Relaxed structures: Pnma BaCl2(101) on Pnma PbCl2(101)

1 cell of BaCl2(101) on 1 of PbCl2(101), with [010] along [010]; the film is strained by −3.6% and −3.9% in the plane and +4.1% along its normal. The learned potential PET-MAD placed the film on the substrate, for up to three pairs of terminations. DFT then relaxed up to 6 Å on each side of the interface, with the rest of the substrate held and the rest of the film rigid, and the same atoms of each slab alone.

The interface (12 Ba, 56 Cl and 16 Pb atoms), relaxed in r2SCAN+rVV10:
84
Lattice="4.524 0 0 0 11.8001 0 0 0 56" pbc="T T F"
Cl 1.132 4.398 6.971
Cl 1.126 11.04 7.59
Pb 3.372 9.362 7.827
Cl 3.39 1.83 8.596
Pb 3.388 4.557 8.616
Cl 1.131 7.586 8.751
Pb 1.123 1.069 10.34
Cl 3.391 10.049 10.373
Cl 1.13 3.827 10.71
Cl 3.39 6.485 11.221
Pb 1.124 8.144 11.596
Cl 3.389 1.556 12.141
Cl 1.131 10.92 12.887
Pb 3.393 4.287 13.456
Cl 1.131 6.062 13.758
Cl 3.393 8.683 14.332
Cl 1.131 2.573 14.583
Pb 3.393 11.532 14.58
Cl 3.393 5.036 16.216
Pb 1.131 7.878 16.219
Cl 1.131 10.727 16.467
Cl 3.393 1.548 17.041
Pb 1.131 3.323 17.343
Cl 3.393 8.49 17.912
Cl 1.131 6.067 18.693
Pb 3.393 11.235 19.262
Cl 1.131 1.209 19.564
Cl 3.393 3.83 20.139
Pb 3.393 6.68 20.386
Cl 1.131 9.521 20.389
Cl 3.393 0.184 22.022
Pb 1.131 3.025 22.025
Cl 1.131 5.875 22.273
Cl 3.393 8.496 22.847
Pb 1.131 10.27 23.149
Cl 3.393 3.638 23.718
Cl 1.133 1.218 24.552
Pb 3.398 6.385 25.105
Cl 1.138 8.195 25.375
Cl 3.399 10.797 26.043
Pb 3.392 1.836 26.203
Cl 1.138 4.738 26.214
Cl 3.4 7.184 27.847
Pb 1.131 9.853 27.893
Cl 1.13 1.001 28.205
Cl 3.393 3.72 28.64
Pb 1.129 5.482 29.077
Cl 3.399 10.505 29.569
Cl 1.134 8.13 30.388
Ba 3.397 1.461 30.822
Cl 1.136 3.396 31.226
Cl 3.397 5.92 32.011
Ba 3.398 8.975 32.341
Cl 1.135 11.506 32.285
Cl 3.398 2.403 33.929
Ba 1.134 4.896 33.913
Cl 1.137 8.015 34.397
Cl 3.397 10.62 34.934
Ba 1.133 0.71 35.482
Cl 3.397 5.676 35.821
Cl 1.138 3.397 36.739
Ba 3.399 8.367 37.066
Cl 1.136 10.264 37.601
Cl 3.398 1.09 38.168
Ba 3.4 4.204 38.606
Cl 1.137 6.681 38.567
Ba 1.136 0.063 40.203
Cl 3.398 9.387 40.244
Cl 1.137 3.177 40.647
Cl 3.399 5.801 41.207
Ba 1.136 7.696 41.743
Cl 3.398 0.865 42.072
Cl 1.138 10.382 43.003
Ba 3.397 3.544 43.253
Cl 1.136 5.428 43.809
Cl 3.397 8.018 44.455
Cl 1.137 1.833 44.848
Ba 3.399 11.172 45.02
Cl 3.399 4.6 46.315
Ba 1.133 7.014 46.406
Cl 1.138 9.995 46.779
Ba 1.136 2.935 47.775
Cl 3.401 0.987 47.875
Cl 1.152 5.623 49.029

The slab of Pnma PbCl2(101) alone (32 Cl and 16 Pb atoms), relaxed in r2SCAN+rVV10:
48
Lattice="4.524 0 0 0 11.8001 0 0 0 35.84" pbc="T T F"
Cl 1.132 4.398 6.589
Cl 1.126 11.04 7.209
Pb 3.372 9.362 7.445
Cl 3.39 1.83 8.214
Pb 3.388 4.557 8.235
Cl 1.131 7.586 8.369
Pb 1.123 1.069 9.959
Cl 3.391 10.049 9.991
Cl 1.13 3.827 10.329
Cl 3.39 6.485 10.84
Pb 1.124 8.144 11.215
Cl 3.389 1.556 11.759
Cl 1.131 10.92 12.505
Pb 3.393 4.287 13.074
Cl 1.131 6.062 13.376
Cl 3.393 8.683 13.95
Cl 1.131 2.573 14.201
Pb 3.393 11.532 14.198
Cl 3.393 5.036 15.834
Pb 1.131 7.878 15.837
Cl 1.131 10.727 16.085
Cl 3.393 1.548 16.659
Pb 1.131 3.323 16.962
Cl 3.393 8.49 17.53
Cl 1.131 6.067 18.312
Pb 3.393 11.235 18.88
Cl 1.131 1.209 19.182
Cl 3.393 3.83 19.757
Pb 3.393 6.68 20.005
Cl 1.131 9.521 20.008
Cl 3.393 0.184 21.64
Pb 1.131 3.025 21.644
Cl 1.131 5.875 21.891
Cl 3.393 8.496 22.466
Pb 1.131 10.27 22.768
Cl 3.393 3.638 23.337
Cl 1.133 1.202 24.082
Pb 3.396 6.41 24.623
Cl 1.134 8.073 25
Cl 3.394 10.724 25.517
Cl 1.133 4.5 25.849
Pb 3.393 1.683 25.889
Cl 3.398 6.972 27.467
Cl 1.132 0.922 27.634
Pb 1.127 9.995 27.611
Pb 1.127 5.199 28.392
Cl 3.395 3.518 28.629
Cl 3.389 10.152 29.251

The strained slab of Pnma BaCl2(101) alone (12 Ba and 24 Cl atoms), relaxed in r2SCAN+rVV10:
36
Lattice="4.524 0 0 0 11.8001 0 0 0 33.6" pbc="T T F"
Cl 3.406 10.436 7.191
Ba 3.397 1.318 8.427
Cl 1.135 3.256 8.365
Cl 3.397 6.071 9.427
Ba 3.399 9.049 9.804
Cl 1.138 11.452 9.887
Ba 1.135 4.886 11.174
Cl 3.398 2.43 11.362
Cl 1.136 8.046 11.745
Cl 3.398 10.638 12.401
Ba 1.136 0.716 12.953
Cl 3.398 5.681 13.161
Cl 1.138 3.397 14.138
Ba 3.399 8.367 14.466
Cl 1.136 10.264 15.001
Cl 3.398 1.09 15.568
Ba 3.4 4.204 16.006
Cl 1.137 6.681 15.967
Ba 1.136 0.063 17.603
Cl 3.398 9.387 17.644
Cl 1.137 3.177 18.046
Cl 3.399 5.801 18.607
Ba 1.136 7.696 19.143
Cl 3.398 0.865 19.472
Cl 1.138 10.382 20.402
Ba 3.397 3.544 20.653
Cl 1.136 5.428 21.209
Cl 3.397 8.018 21.855
Cl 1.137 1.833 22.248
Ba 3.399 11.172 22.42
Cl 3.399 4.6 23.715
Ba 1.133 7.014 23.805
Cl 1.138 9.995 24.179
Ba 1.136 2.935 25.175
Cl 3.401 0.987 25.275
Cl 1.152 5.623 26.429

The interface (12 Ba, 56 Cl and 16 Pb atoms), relaxed in r2SCAN+rVV10:
84
Lattice="4.524 0 0 0 11.8001 0 0 0 57.6" pbc="T T F"
Cl 1.132 4.398 6.782
Cl 1.126 11.04 7.402
Pb 3.372 9.362 7.638
Cl 3.39 1.83 8.407
Pb 3.388 4.557 8.428
Cl 1.131 7.586 8.562
Pb 1.123 1.069 10.152
Cl 3.391 10.049 10.184
Cl 1.13 3.827 10.521
Cl 3.39 6.485 11.033
Pb 1.124 8.144 11.408
Cl 3.389 1.556 11.952
Cl 1.131 10.92 12.698
Pb 3.393 4.287 13.267
Cl 1.131 6.062 13.569
Cl 3.393 8.683 14.143
Cl 1.131 2.573 14.394
Pb 3.393 11.532 14.391
Cl 3.393 5.036 16.027
Pb 1.131 7.878 16.03
Cl 1.131 10.727 16.278
Cl 3.393 1.548 16.852
Pb 1.131 3.323 17.154
Cl 3.393 8.49 17.723
Cl 1.131 6.067 18.505
Pb 3.393 11.235 19.073
Cl 1.131 1.209 19.375
Cl 3.393 3.83 19.95
Pb 3.393 6.68 20.198
Cl 1.131 9.521 20.201
Cl 3.393 0.184 21.833
Pb 1.131 3.025 21.837
Cl 1.131 5.875 22.084
Cl 3.393 8.496 22.659
Pb 1.131 10.27 22.961
Cl 3.393 3.638 23.529
Cl 1.128 1.217 24.237
Pb 3.395 6.351 24.914
Cl 1.135 8.061 25.238
Cl 3.398 10.78 25.634
Pb 3.39 1.814 26
Cl 1.132 4.507 26.218
Pb 1.125 10.089 27.61
Cl 1.13 1.102 27.689
Cl 3.389 6.916 27.724
Pb 1.123 5.335 28.899
Cl 3.392 10.873 29.108
Cl 3.388 3.525 29.347
Cl 1.135 8.182 30.157
Cl 1.136 0.26 31.64
Ba 3.396 9.613 31.792
Cl 1.134 4.408 32.179
Ba 3.397 2.242 32.345
Cl 1.136 8.532 33.612
Cl 3.396 11.304 34.357
Cl 3.397 3.92 35.002
Ba 1.133 5.875 34.981
Cl 1.134 1.557 36.11
Cl 3.394 7.656 36.296
Ba 1.134 10.312 36.28
Ba 3.394 2.522 37.918
Cl 1.132 4.998 37.959
Cl 3.395 11.207 38.362
Cl 1.133 8.584 38.922
Ba 3.394 6.688 39.458
Cl 1.133 1.72 39.787
Cl 3.396 4.002 40.718
Ba 1.133 10.832 41.045
Cl 3.394 8.935 41.58
Cl 1.133 6.31 42.147
Cl 3.395 0.719 42.546
Ba 1.134 3.196 42.585
Cl 1.132 9.771 44.19
Ba 3.395 7.315 44.263
Cl 3.396 4.175 44.612
Cl 1.132 1.557 45.155
Ba 3.393 11.488 45.595
Cl 1.134 6.475 46.128
Cl 3.402 8.957 47.135
Ba 1.127 3.674 47.343
Cl 3.391 1.65 47.956
Cl 3.392 5.315 48.803
Ba 1.137 7.752 49.11
Cl 3.401 8.565 50.818

The strained slab of Pnma BaCl2(101) alone (12 Ba and 24 Cl atoms), relaxed in r2SCAN+rVV10:
36
Lattice="4.524 0 0 0 11.8001 0 0 0 34.56" pbc="T T F"
Cl 1.138 8.962 6.756
Ba 3.4 9.775 8.44
Cl 1.132 0.392 8.774
Cl 1.131 4.06 9.602
Ba 3.393 2.041 10.206
Cl 1.137 8.545 10.394
Cl 3.396 11.034 11.418
Ba 1.132 6.026 11.944
Cl 3.394 4.168 12.386
Cl 1.133 1.551 12.917
Cl 3.395 7.76 13.327
Ba 1.134 10.203 13.276
Ba 3.394 2.522 14.95
Cl 1.132 4.998 14.991
Cl 3.395 11.207 15.393
Cl 1.133 8.584 15.954
Ba 3.394 6.688 16.49
Cl 1.133 1.72 16.819
Cl 3.396 4.002 17.749
Ba 1.133 10.832 18.077
Cl 3.394 8.935 18.612
Cl 1.133 6.31 19.179
Cl 3.395 0.719 19.578
Ba 1.134 3.196 19.617
Cl 1.132 9.771 21.221
Ba 3.395 7.315 21.294
Cl 3.396 4.175 21.644
Cl 1.132 1.557 22.187
Ba 3.393 11.488 22.627
Cl 1.134 6.475 23.16
Cl 3.402 8.957 24.167
Ba 1.127 3.674 24.375
Cl 3.391 1.65 24.988
Cl 3.392 5.315 25.834
Ba 1.137 7.752 26.142
Cl 3.401 8.565 27.849
